Relaxed structures from a DFT study of these cases:
- the N-O pair (interstitial N and O off-centre on a vacant Ir site) in Ir (Fm-3m); 108-site supercell
- interstitial N in Ir (Fm-3m); 108-site supercell
- O off-centre on a vacant Ir site in Ir (Fm-3m); 108-site supercell

They can include metastable forms, forms that only their symmetry keeps from distorting, and reference structures, such as a clean host or a free molecule. Many lattices were held, and may come from another functional. Learned potentials proposed many of the starting structures, and made any amorphous part.

A supercell with interstitial N and O in place of Ir (107 Ir, 1 N and 1 O atoms), relaxed in r2SCAN:
109
Lattice="0 -11.5579 0 -11.5579 0 0 0 0 -11.5579" pbc="T T T"
Ir -1.928 -5.769 -11.555
Ir -3.843 -3.854 -11.555
Ir -11.556 -3.848 -11.556
Ir -1.922 -1.925 -11.556
O -10.343 -0.711 -10.343
Ir -7.696 -9.622 -9.703
Ir -1.923 -11.549 -9.622
Ir -3.855 -9.627 -9.631
Ir -0.034 -9.598 -9.636
Ir -9.646 -7.702 -9.646
Ir -5.775 -7.702 -9.634
Ir -1.938 -7.694 -9.631
Ir -7.701 -5.782 -9.631
Ir -3.853 -5.779 -9.631
Ir 0 -5.78 -9.632
Ir -5.767 -3.864 -9.631
Ir -1.93 -3.856 -9.627
Ir -9.622 -3.849 -9.622
Ir -7.671 -1.96 -9.636
Ir -3.853 -1.927 -9.632
Ir -5.776 -0.015 -9.646
Ir -0.055 -1.981 -9.508
N -8.983 -10.909 -8.983
Ir -9.703 -9.622 -7.696
Ir -5.769 -9.628 -7.701
Ir -1.93 -9.626 -7.699
Ir -7.701 -7.695 -7.701
Ir -3.861 -7.703 -7.706
Ir 0 -7.703 -7.701
Ir -9.631 -5.782 -7.701
Ir -5.777 -5.787 -7.706
Ir -1.932 -5.785 -7.701
Ir -7.699 -3.857 -7.699
Ir -3.859 -3.858 -7.701
Ir -0.004 -3.87 -7.691
Ir -9.636 -1.96 -7.671
Ir -5.777 -1.926 -7.701
Ir -1.944 -1.93 -7.691
Ir -7.696 -0.072 -7.696
Ir -3.855 0.001 -7.701
Ir -0.034 -0.005 -7.671
Ir -7.701 -9.628 -5.769
Ir -3.861 -9.633 -5.777
Ir 0 -9.627 -5.777
Ir -9.634 -7.702 -5.775
Ir -5.78 -7.706 -5.78
Ir -1.924 -7.701 -5.775
Ir -7.706 -5.787 -5.777
Ir -3.854 -5.78 -5.777
Ir -0.005 -5.775 -5.773
Ir -9.631 -3.864 -5.767
Ir -5.775 -3.851 -5.775
Ir -1.931 -3.857 -5.773
Ir -7.701 -1.926 -5.777
Ir -3.849 -1.931 -5.773
Ir -0.008 -1.934 -5.77
Ir -9.646 -0.015 -5.776
Ir -5.775 -0.003 -5.775
Ir -1.938 0.001 -5.767
Ir -9.631 -9.627 -3.855
Ir -5.777 -9.633 -3.861
Ir -1.932 -9.627 -3.859
Ir -7.706 -7.703 -3.861
Ir -3.854 -7.703 -3.854
Ir -9.631 -5.779 -3.853
Ir -5.777 -5.78 -3.854
Ir -1.927 -5.778 -3.851
Ir -7.701 -3.858 -3.859
Ir -3.851 -3.853 -3.851
Ir -9.632 -1.927 -3.853
Ir -7.701 0.001 -3.855
Ir -3.853 0.001 -3.853
Ir 0 0 -3.853
Ir -0.005 -7.699 -3.849
Ir -11.555 -3.854 -3.843
Ir -5.773 -1.931 -3.849
Ir -1.928 -1.924 -3.843
Ir -1.93 -11.553 -1.93
Ir -9.622 -11.549 -1.923
Ir -7.699 -9.626 -1.93
Ir -3.859 -9.627 -1.932
Ir -0.004 -9.617 -1.944
Ir -9.631 -7.694 -1.938
Ir -5.775 -7.701 -1.924
Ir -1.931 -7.699 -1.931
Ir -11.555 -5.769 -1.928
Ir -7.701 -5.785 -1.932
Ir -3.851 -5.778 -1.927
Ir -9.627 -3.856 -1.93
Ir -5.773 -3.857 -1.931
Ir -1.923 -3.849 -1.923
Ir -11.556 -1.925 -1.922
Ir -7.691 -1.93 -1.944
Ir -3.843 -1.924 -1.928
Ir -5.767 0.001 -1.938
Ir -0.055 -11.435 -0.055
Ir -9.508 -1.981 -0.055
Ir -9.636 -9.598 -0.034
Ir -5.777 -9.627 0
Ir -1.944 -9.617 -0.004
Ir -7.701 -7.703 0
Ir -3.849 -7.699 -0.005
Ir -0.008 -7.696 -0.008
Ir -9.632 -5.78 0
Ir -5.773 -5.775 -0.005
Ir -7.691 -3.87 -0.004
Ir -5.77 -1.934 -0.008
Ir -7.671 -0.005 -0.034
Ir -3.853 0 0

A supercell with interstitial N and O in place of Ir (107 Ir, 1 N and 1 O atoms), relaxed in r2SCAN:
109
Lattice="0 -11.5579 0 -11.5579 0 0 0 0 -11.5579" pbc="T T T"
Ir -7.639 -9.565 -9.786
Ir -0.053 -1.979 -9.753
Ir -0.028 -9.602 -9.658
Ir -7.676 -1.955 -9.658
Ir -1.924 -11.548 -9.646
Ir -3.857 -9.629 -9.635
Ir -9.646 -7.705 -9.649
Ir -5.779 -7.705 -9.635
Ir -1.937 -7.693 -9.629
Ir -7.703 -5.783 -9.635
Ir -3.854 -5.78 -9.63
Ir -0.005 -5.774 -9.634
Ir -9.622 -3.85 -9.646
Ir -5.767 -3.864 -9.629
Ir -1.925 -3.851 -9.632
Ir -3.847 -1.931 -9.634
Ir -5.779 -0.014 -9.649
O -10.341 -0.71 -8.922
N -8.739 -10.665 -8.728
Ir -5.772 -9.632 -7.704
Ir -1.948 -9.617 -7.704
Ir -7.706 -7.699 -7.704
Ir -3.856 -7.703 -7.706
Ir -0.026 -7.673 -7.703
Ir -9.634 -5.779 -7.71
Ir -5.777 -5.782 -7.706
Ir -1.932 -5.77 -7.707
Ir -7.69 -3.874 -7.704
Ir -3.844 -3.859 -7.707
Ir 0 -3.851 -7.702
Ir -5.747 -1.953 -7.703
Ir -1.924 -1.926 -7.702
Ir -3.853 -0.002 -7.71
Ir -0.078 -11.453 -7.645
Ir -9.766 -9.537 -7.623
Ir -9.527 -2.005 -7.645
Ir -7.611 -0.135 -7.623
Ir -1.939 -11.556 -5.765
Ir -7.703 -9.63 -5.768
Ir -3.86 -9.636 -5.772
Ir -9.636 -7.687 -5.761
Ir -5.78 -7.706 -5.784
Ir -1.939 -7.695 -5.774
Ir -11.556 -5.767 -5.773
Ir -7.71 -5.787 -5.772
Ir -3.852 -5.779 -5.779
Ir -9.629 -3.865 -5.765
Ir -5.768 -3.865 -5.774
Ir -1.927 -3.853 -5.783
Ir -3.84 -1.924 -5.773
Ir -0.003 -1.929 -5.777
Ir -9.636 -0.005 -5.76
Ir -5.76 -0.004 -5.761
Ir -0.025 -9.616 -5.74
Ir -7.69 -1.951 -5.74
Ir -5.777 -9.635 -3.854
Ir -7.708 -7.703 -3.854
Ir -3.855 -7.704 -3.853
Ir -5.777 -5.781 -3.853
Ir -1.928 -5.777 -3.853
Ir -11.556 -3.853 -3.855
Ir -3.85 -3.854 -3.853
Ir -1.926 -1.924 -3.855
Ir -9.635 -9.629 -3.847
Ir -1.939 -9.627 -3.847
Ir -0.008 -7.696 -3.848
Ir -9.634 -5.779 -3.816
Ir -7.701 -3.865 -3.847
Ir -9.632 -1.931 -3.846
Ir -5.77 -1.934 -3.848
Ir -7.702 -0.003 -3.847
Ir -3.852 -0.002 -3.816
Ir -0.005 0 -3.846
Ir -1.924 -11.556 -1.923
Ir -7.706 -9.632 -1.927
Ir -3.853 -9.624 -1.935
Ir -0.004 -9.628 -1.926
Ir -9.633 -7.707 -1.923
Ir -5.779 -7.705 -1.935
Ir -1.925 -7.706 -1.929
Ir -7.698 -5.78 -1.935
Ir -3.853 -5.779 -1.931
Ir -0.009 -5.773 -1.93
Ir -9.63 -3.85 -1.923
Ir -5.78 -3.852 -1.929
Ir -1.927 -3.853 -1.933
Ir -7.702 -1.93 -1.926
Ir -3.846 -1.936 -1.93
Ir 0 -1.926 -1.924
Ir -9.632 0 -1.911
Ir -5.78 -0.002 -1.923
Ir -11.548 -11.541 -0.011
Ir -9.651 -9.642 -0.012
Ir -5.754 -9.633 -0.024
Ir -1.931 -9.626 -0.005
Ir -7.706 -7.681 -0.024
Ir -3.85 -7.695 -0.005
Ir -0.006 -7.701 -0.005
Ir -9.633 -5.778 -0.012
Ir -5.769 -5.777 -0.005
Ir -1.935 -5.779 -0.003
Ir -11.557 -3.863 -0.014
Ir -7.7 -3.857 -0.005
Ir -3.852 -3.861 -0.003
Ir -9.615 -1.916 -0.011
Ir -5.775 -1.932 -0.005
Ir -1.937 -1.925 -0.014
Ir -7.716 -0.02 -0.012
Ir -3.851 -0.001 -0.012

A supercell with interstitial N and O in place of Ir (107 Ir, 1 N and 1 O atoms), relaxed in r2SCAN:
109
Lattice="0 -11.5579 0 -11.5579 0 0 0 0 -11.5579" pbc="T T T"
Ir -0.008 -7.703 -11.557
Ir -5.776 -1.934 -11.557
Ir -7.584 -9.51 -9.754
Ir -9.764 -0.133 -9.774
Ir -3.853 -9.631 -9.639
Ir -0.013 -9.618 -9.644
Ir -9.638 -7.685 -9.643
Ir -5.753 -7.679 -9.626
Ir -1.932 -7.693 -9.634
Ir -7.705 -5.78 -9.639
Ir -3.849 -5.776 -9.633
Ir -0.001 -5.771 -9.631
Ir -9.632 -3.863 -9.637
Ir -5.767 -3.859 -9.634
Ir -1.931 -3.858 -9.634
Ir -0.031 -1.957 -9.636
Ir -7.691 -1.939 -9.644
Ir -3.845 -1.927 -9.631
Ir -5.759 -0.006 -9.643
Ir -1.937 0 -9.637
N -8.687 -10.614 -8.62
Ir -0.061 -11.452 -7.745
Ir -5.771 -9.631 -7.7
Ir -1.942 -9.616 -7.706
Ir -7.704 -7.698 -7.7
Ir -3.849 -7.701 -7.709
Ir -0.037 -7.664 -7.707
Ir -9.631 -5.776 -7.701
Ir -5.775 -5.775 -7.709
Ir -1.934 -5.766 -7.699
Ir -7.69 -3.868 -7.706
Ir -3.839 -3.86 -7.699
Ir -0.006 -3.855 -7.709
Ir -9.525 -1.987 -7.745
Ir -5.737 -1.963 -7.707
Ir -1.929 -1.932 -7.709
Ir -3.849 0.001 -7.701
Ir -9.769 -9.48 -7.547
Ir -7.553 -0.137 -7.547
O -10.274 -0.642 -6.473
Ir -1.923 -11.545 -5.762
Ir -7.716 -9.643 -5.758
Ir -3.854 -9.627 -5.772
Ir -5.786 -7.712 -5.781
Ir -1.942 -7.693 -5.773
Ir -7.701 -5.781 -5.772
Ir -3.865 -5.792 -5.782
Ir -0.002 -5.768 -5.773
Ir -5.767 -3.869 -5.773
Ir -1.924 -3.85 -5.779
Ir -9.618 -3.849 -5.762
Ir -3.842 -1.929 -5.773
Ir -5.757 -11.555 -5.734
Ir -0.029 -9.605 -5.734
Ir -9.629 -7.684 -5.734
Ir -7.679 -1.956 -5.734
Ir -0.025 -1.952 -5.685
Ir -9.636 -9.659 -3.876
Ir -7.733 -0.004 -3.876
Ir -11.554 -11.538 -3.842
Ir -5.777 -9.632 -3.849
Ir -1.936 -9.624 -3.842
Ir -7.706 -7.703 -3.849
Ir -3.855 -7.7 -3.847
Ir -0.009 -7.699 -3.841
Ir -9.633 -5.772 -3.84
Ir -5.774 -5.782 -3.847
Ir -1.935 -5.776 -3.85
Ir -11.556 -3.856 -3.847
Ir -7.698 -3.862 -3.842
Ir -3.85 -3.862 -3.85
Ir -9.612 -1.922 -3.842
Ir -5.773 -1.935 -3.841
Ir -1.93 -1.924 -3.847
Ir -3.846 -0.002 -3.84
Ir -9.629 -11.556 -1.952
Ir -7.706 -9.632 -1.938
Ir -3.852 -9.626 -1.928
Ir -0.008 -9.63 -1.932
Ir -9.637 -7.712 -1.939
Ir -5.779 -7.706 -1.935
Ir -1.925 -7.704 -1.925
Ir -7.699 -5.778 -1.928
Ir -3.851 -5.778 -1.924
Ir -0.007 -5.772 -1.928
Ir -9.633 -3.864 -1.93
Ir -5.777 -3.851 -1.925
Ir -1.929 -3.855 -1.925
Ir -7.704 -1.934 -1.932
Ir -3.846 -1.933 -1.928
Ir -0.003 -1.929 -1.937
Ir -5.786 -0.005 -1.939
Ir -1.938 -0.002 -1.93
Ir -0.034 -11.556 -0.038
Ir -9.638 -9.624 -0.018
Ir -5.752 -9.632 -0.029
Ir -1.936 -9.631 -0.008
Ir -7.705 -7.678 -0.029
Ir -3.849 -7.7 -0.004
Ir -9.634 -5.794 -0.028
Ir -5.774 -5.775 -0.004
Ir -1.928 -5.777 0.001
Ir -7.704 -3.862 -0.008
Ir -3.851 -3.854 0.001
Ir -0.001 -3.862 0.001
Ir -9.63 -1.96 -0.038
Ir -1.935 -1.928 0.001
Ir -7.698 -0.007 -0.018
Ir -3.867 -0.003 -0.028

A supercell with interstitial N and O in place of Ir (107 Ir, 1 N and 1 O atoms), relaxed in r2SCAN:
109
Lattice="0 -11.5579 0 -11.5579 0 0 0 0 -11.5579" pbc="T T T"
Ir 0.001 -7.705 -11.552
Ir -5.779 -1.925 -11.552
O -5.14 -7.066 -10.276
Ir -9.733 -0.101 -9.77
Ir -7.409 -9.335 -9.727
Ir -5.764 -11.532 -9.632
Ir -3.844 -9.653 -9.618
Ir -0.009 -9.63 -9.638
Ir -9.606 -7.69 -9.632
Ir -1.936 -7.712 -9.621
Ir -7.726 -5.77 -9.618
Ir -0.005 -5.78 -9.631
Ir -9.639 -3.851 -9.633
Ir -5.786 -3.863 -9.621
Ir -1.943 -3.869 -9.631
Ir -0.026 -1.952 -9.635
Ir -7.704 -1.935 -9.638
Ir -3.854 -1.931 -9.631
Ir -1.925 -0.007 -9.633
Ir -3.83 -5.756 -9.526
N -8.581 -10.507 -8.76
Ir -5.741 -9.594 -7.711
Ir -1.926 -9.637 -7.702
Ir -7.668 -7.667 -7.711
Ir -3.851 -7.719 -7.681
Ir -0.024 -7.678 -7.7
Ir -9.633 -5.772 -7.7
Ir -5.793 -5.778 -7.681
Ir -1.925 -5.777 -7.694
Ir -7.711 -3.852 -7.702
Ir -3.851 -3.852 -7.694
Ir -0.005 -3.849 -7.704
Ir -5.752 -1.95 -7.7
Ir -9.642 -1.932 -7.703
Ir -1.922 -1.932 -7.704
Ir -3.845 -0.002 -7.7
Ir -0.006 -0.011 -7.703
Ir -9.74 -9.501 -7.6
Ir -7.575 -0.108 -7.6
Ir -5.75 -11.552 -5.76
Ir -7.7 -9.626 -5.771
Ir -3.844 -9.634 -5.77
Ir -0.021 -9.637 -5.754
Ir -9.626 -7.676 -5.76
Ir -5.777 -7.703 -5.79
Ir -1.929 -7.705 -5.771
Ir -7.707 -5.77 -5.77
Ir -3.85 -5.776 -5.777
Ir -0.01 -5.767 -5.772
Ir -9.633 -3.857 -5.772
Ir -5.778 -3.855 -5.771
Ir -1.928 -3.854 -5.772
Ir -7.71 -1.947 -5.754
Ir -3.841 -1.936 -5.772
Ir 0 -1.926 -5.776
Ir -9.633 -0.001 -5.776
Ir -1.931 -0.001 -5.772
Ir -9.636 -9.635 -3.853
Ir -5.775 -9.638 -3.856
Ir -11.554 -7.702 -3.865
Ir -7.712 -7.702 -3.856
Ir -3.852 -7.708 -3.852
Ir -5.782 -5.779 -3.852
Ir -0.003 -3.855 -3.851
Ir -9.635 -1.93 -3.854
Ir -5.776 -1.922 -3.865
Ir -1.928 -1.929 -3.851
Ir -7.709 -0.004 -3.853
Ir -0.004 -0.003 -3.854
Ir -1.921 -9.635 -3.842
Ir -9.639 -5.769 -3.848
Ir -1.932 -5.783 -3.842
Ir -3.856 -3.858 -3.842
Ir -7.709 -3.847 -3.842
Ir -3.843 -0.008 -3.848
Ir -11.556 -9.634 -1.929
Ir -7.711 -9.638 -1.935
Ir -3.848 -9.64 -1.94
Ir -9.648 -7.701 -1.943
Ir -5.785 -7.711 -1.935
Ir -1.927 -7.71 -1.925
Ir -7.714 -5.775 -1.94
Ir -3.852 -5.778 -1.929
Ir -0.01 -5.785 -1.927
Ir -9.643 -3.855 -1.933
Ir -5.783 -3.853 -1.925
Ir -1.933 -3.859 -1.926
Ir -7.708 -1.924 -1.929
Ir -3.859 -1.936 -1.927
Ir -0.006 -1.932 -1.933
Ir -9.636 -0.005 -1.923
Ir -5.775 -0.017 -1.943
Ir -1.929 -0.011 -1.933
Ir -5.748 -9.668 -0.059
Ir -7.742 -7.675 -0.059
Ir -9.633 -9.629 -0.014
Ir -1.922 -9.642 -0.004
Ir -3.821 -7.804 -0.036
Ir -9.638 -5.773 -0.009
Ir -1.93 -5.783 -0.002
Ir -5.878 -5.747 -0.036
Ir -3.857 -3.856 -0.002
Ir -0.017 -3.864 0
Ir -7.716 -3.848 -0.004
Ir -9.64 -1.958 -0.027
Ir -1.938 -1.943 0
Ir -7.703 -0.001 -0.014
Ir -3.847 -0.007 -0.009
Ir -0.031 -0.008 -0.027

A supercell with interstitial N and O in place of Ir (107 Ir, 1 N and 1 O atoms), relaxed in r2SCAN:
109
Lattice="0 -11.5579 0 -11.5579 0 0 0 0 -11.5579" pbc="T T T"
Ir -11.553 -3.849 -11.554
Ir -1.922 -1.921 -11.554
Ir -0.078 -11.553 -11.514
N -9.618 -11.545 -11.51
Ir -9.627 -2.004 -11.514
Ir -7.648 -9.574 -9.709
Ir -3.851 -9.63 -9.624
Ir -0.047 -9.609 -9.614
Ir -9.644 -7.698 -9.627
Ir -5.769 -7.695 -9.635
Ir -1.943 -7.689 -9.633
Ir -7.703 -5.777 -9.624
Ir -3.835 -5.761 -9.635
Ir -0.009 -5.774 -9.623
Ir -5.762 -3.869 -9.633
Ir -1.926 -3.852 -9.63
Ir -9.633 -3.845 -9.613
Ir -7.683 -1.973 -9.614
Ir -3.848 -1.935 -9.623
Ir -0.002 -1.929 -9.594
Ir -5.771 -0.012 -9.627
Ir -1.919 -0.002 -9.613
O -8.971 -10.897 -8.989
Ir -9.738 -9.599 -7.672
Ir -5.776 -9.631 -7.703
Ir -1.933 -9.629 -7.698
Ir -7.705 -7.702 -7.703
Ir -3.86 -7.702 -7.707
Ir -0.01 -7.692 -7.699
Ir -9.633 -5.779 -7.707
Ir -5.775 -5.786 -7.707
Ir -1.932 -5.782 -7.697
Ir -7.703 -3.859 -7.698
Ir -3.856 -3.858 -7.697
Ir -0.001 -3.855 -7.698
Ir -9.646 -1.94 -7.707
Ir -5.766 -1.936 -7.699
Ir -1.928 -1.927 -7.698
Ir -7.673 -0.106 -7.672
Ir -3.852 -0.002 -7.707
Ir -0.013 -0.015 -7.707
Ir -7.7 -9.626 -5.784
Ir -3.861 -9.636 -5.779
Ir -0.014 -9.626 -5.775
Ir -9.633 -7.708 -5.776
Ir -5.78 -7.707 -5.782
Ir -1.934 -7.703 -5.778
Ir -7.71 -5.787 -5.779
Ir -3.854 -5.78 -5.777
Ir -0.002 -5.776 -5.771
Ir -9.631 -3.855 -5.77
Ir -5.777 -3.861 -5.778
Ir -1.928 -3.855 -5.783
Ir -7.7 -1.941 -5.775
Ir -3.85 -1.928 -5.771
Ir -0.009 -1.935 -5.779
Ir -9.644 -0.013 -5.794
Ir -5.782 -0.002 -5.776
Ir -1.929 0 -5.77
Ir -9.632 -9.633 -3.861
Ir -5.777 -9.637 -3.864
Ir -1.931 -9.625 -3.86
Ir -7.711 -7.703 -3.864
Ir -3.854 -7.702 -3.855
Ir -0.001 -7.695 -3.855
Ir -5.776 -5.78 -3.855
Ir -1.932 -5.777 -3.851
Ir -7.699 -3.857 -3.86
Ir -3.851 -3.858 -3.851
Ir -0.003 -3.859 -3.852
Ir -9.632 -1.931 -3.856
Ir -5.768 -1.927 -3.855
Ir -1.933 -1.93 -3.852
Ir -7.707 -0.001 -3.861
Ir -0.005 -0.001 -3.856
Ir -3.834 -11.555 -3.848
Ir -9.629 -5.761 -3.848
Ir -7.679 -9.606 -1.954
Ir -0.024 -9.604 -1.95
Ir -7.678 -1.95 -1.95
Ir -9.631 0 -1.985
Ir -1.931 -11.554 -1.93
Ir -3.857 -9.623 -1.932
Ir -9.632 -7.682 -1.947
Ir -5.771 -7.698 -1.931
Ir -1.934 -7.702 -1.926
Ir -7.696 -5.783 -1.932
Ir -3.85 -5.777 -1.923
Ir -0.005 -5.774 -1.933
Ir -9.628 -3.857 -1.93
Ir -5.776 -3.86 -1.926
Ir -1.927 -3.853 -1.919
Ir -3.848 -1.932 -1.933
Ir -0.02 -1.946 -1.945
Ir -5.756 -0.001 -1.947
Ir -5.761 -9.632 -0.008
Ir -1.929 -9.63 0.001
Ir -9.647 -9.528 -0.001
Ir -7.706 -7.687 -0.008
Ir -3.85 -7.709 -0.002
Ir -0.006 -7.695 -0.002
Ir -9.633 -5.774 -0.003
Ir -5.782 -5.777 -0.002
Ir -1.92 -5.774 -0.003
Ir -7.704 -3.856 0.001
Ir -3.848 -3.846 -0.003
Ir -5.768 -1.932 -0.002
Ir -7.602 -0.016 -0.001
Ir -3.848 -0.001 -0.003
